Relaxed surfaces of Zn3Mg2Se5 (C2)

Miller indices refer to the conventional cell with roughly a = 12.9 Å, b = 5.8 Å, c = 9.2 Å, beta = 135.0°. A slab's termination, or an adsorbate's site, needn't be the most stable one. Unless it was free, the lattice is the bulk crystal's, which may come from another functional.

A (22-3) slab (10 Mg, 25 Se and 15 Zn atoms), relaxed in r2SCAN with the first 10 atoms held:
50
Lattice="7.0879 0 0 2.4068 16.6758 0 0 0 22.6308" pbc="T T F"
Se 3.54 12.473 11.242
Mg 3.557 0.007 11.327
Se 3.608 2.566 11.296
Mg 1.164 3.352 11.296
Zn 5.89 6.662 11.302
Se 5.866 9.124 11.318
Zn 3.573 10.005 11.296
Zn 8.332 13.364 11.312
Se 8.387 15.827 11.293
Se 1.146 5.912 11.389
Se 5.968 9.132 7.048
Se 3.564 2.689 7.132
Se 1.18 5.853 7.075
Se 3.786 12.492 7.098
Se 8.462 15.959 7.06
Mg 3.817 0.245 7.605
Zn 1.441 3.583 7.723
Zn 6.222 6.865 7.727
Zn 3.961 10.204 7.718
Mg 8.669 13.552 7.658
Se 7.029 2.451 9.22
Zn 4.711 3.324 9.182
Mg 2.354 6.654 9.204
Mg 7.072 9.996 9.191
Zn 4.72 13.303 9.196
Zn 9.464 16.64 9.168
Se 4.773 5.789 9.303
Se 2.426 9.211 9.27
Se 7.073 12.558 9.339
Se 4.696 15.784 9.267
Se 4.677 5.794 13.289
Se 2.408 9.14 13.3
Se 7.131 12.565 13.297
Se 7.031 2.461 13.363
Zn 4.712 3.319 13.398
Zn 2.359 6.66 13.444
Mg 4.69 13.346 13.424
Se 4.71 15.907 13.42
Zn 9.441 16.673 13.406
Mg 7.078 10.008 13.452
Zn 3.91 0.244 14.888
Zn 3.831 10.246 14.89
Zn 8.617 13.585 14.87
Mg 1.522 3.548 15.007
Mg 6.17 6.904 15.004
Se 3.756 2.531 15.502
Se 1.343 5.977 15.546
Se 3.535 12.517 15.548
Se 8.381 15.882 15.459
Se 5.891 9.315 15.597

A (101) slab (10 Mg, 25 Se and 15 Zn atoms), relaxed in r2SCAN:
50
Lattice="5.7851 0 0 0 20.433 0 0 0 22.6213" pbc="T T F"
Se 4.375 10.145 7.036
Se 4.268 1.928 7.104
Se 4.271 6.177 7.117
Se 4.264 14.385 7.121
Se 4.447 18.391 7.051
Mg 5.5 4.052 7.621
Mg 5.526 12.283 7.627
Zn 5.452 8.147 7.721
Zn 5.468 16.349 7.712
Zn 5.479 20.417 7.736
Zn 3.024 2.014 9.197
Se 1.649 4.072 9.242
Zn 3.011 6.133 9.199
Mg 3.013 10.17 9.191
Zn 3.024 14.301 9.218
Se 1.553 16.292 9.218
Mg 2.995 18.409 9.155
Se 1.501 0.058 9.309
Se 1.494 8.091 9.288
Se 1.581 12.302 9.338
Zn 0.061 0 11.311
Se 4.4 2.001 11.275
Mg 0.117 4.099 11.297
Se 4.369 6.182 11.3
Zn 0.095 8.148 11.31
Se 4.518 10.217 11.311
Zn 0.095 12.285 11.311
Se 4.369 14.252 11.321
Mg 0.117 16.334 11.325
Se 4.4 18.432 11.347
Se 1.581 8.131 13.283
Se 1.494 12.342 13.334
Se 1.501 20.375 13.313
Se 1.553 4.141 13.403
Zn 3.024 6.132 13.404
Mg 3.013 10.263 13.43
Zn 3.011 14.3 13.422
Se 1.649 16.361 13.38
Zn 3.024 18.419 13.425
Mg 2.995 2.024 13.466
Zn 5.479 0.016 14.885
Zn 5.468 4.084 14.91
Zn 5.452 12.286 14.901
Mg 5.526 8.15 14.995
Mg 5.5 16.381 15.001
Se 4.264 6.048 15.5
Se 4.271 14.256 15.504
Se 4.268 18.505 15.517
Se 4.447 2.042 15.57
Se 4.375 10.288 15.586

A (42-1) slab (10 Mg, 25 Se and 15 Zn atoms), relaxed in r2SCAN with the first 10 atoms held:
50
Lattice="7.0639 0 0 2.2854 16.6889 0 0 0 22.6637" pbc="T T F"
Mg 0.015 0.011 11.343
Se 7.038 2.581 11.326
Zn 4.689 3.341 11.318
Se 4.731 5.797 11.271
Mg 2.317 6.646 11.325
Se 6.981 12.493 11.253
Zn 4.661 13.322 11.305
Se 2.27 9.212 11.387
Zn 7.014 10.032 11.353
Se 4.69 15.782 11.411
Se 4.761 5.995 7.104
Se 2.416 9.168 7.053
Se 7.026 12.642 7.123
Se 4.672 15.866 7.052
Se 7.213 2.481 7.157
Mg 7.279 10.196 7.627
Zn 0.348 0.178 7.725
Mg 5.013 3.572 7.674
Zn 2.645 6.901 7.708
Zn 4.94 13.612 7.742
Zn 1.124 3.319 9.227
Se 1.11 5.799 9.206
Zn 5.839 6.632 9.191
Mg 3.472 9.989 9.225
Zn 8.135 13.322 9.179
Mg 5.786 16.652 9.218
Se 3.461 2.522 9.349
Se 3.433 12.564 9.295
Se 8.196 15.793 9.255
Se 5.863 9.094 9.387
Se 3.46 2.46 13.278
Se 3.504 12.455 13.297
Zn 1.133 3.292 13.43
Se 1.165 5.768 13.435
Se 5.811 9.239 13.351
Zn 3.448 9.996 13.435
Mg 8.166 13.314 13.433
Se 8.122 15.891 13.447
Mg 5.833 6.674 13.47
Zn 5.773 16.683 13.475
Zn 0.338 0.263 14.933
Zn 2.64 6.917 14.941
Zn 7.35 10.233 14.904
Mg 4.934 3.525 15.026
Mg 4.955 13.545 15.041
Se 7.196 2.549 15.521
Se 2.371 9.225 15.484
Se 4.682 5.942 15.624
Se 7.143 12.482 15.616
Se 4.706 15.992 15.552
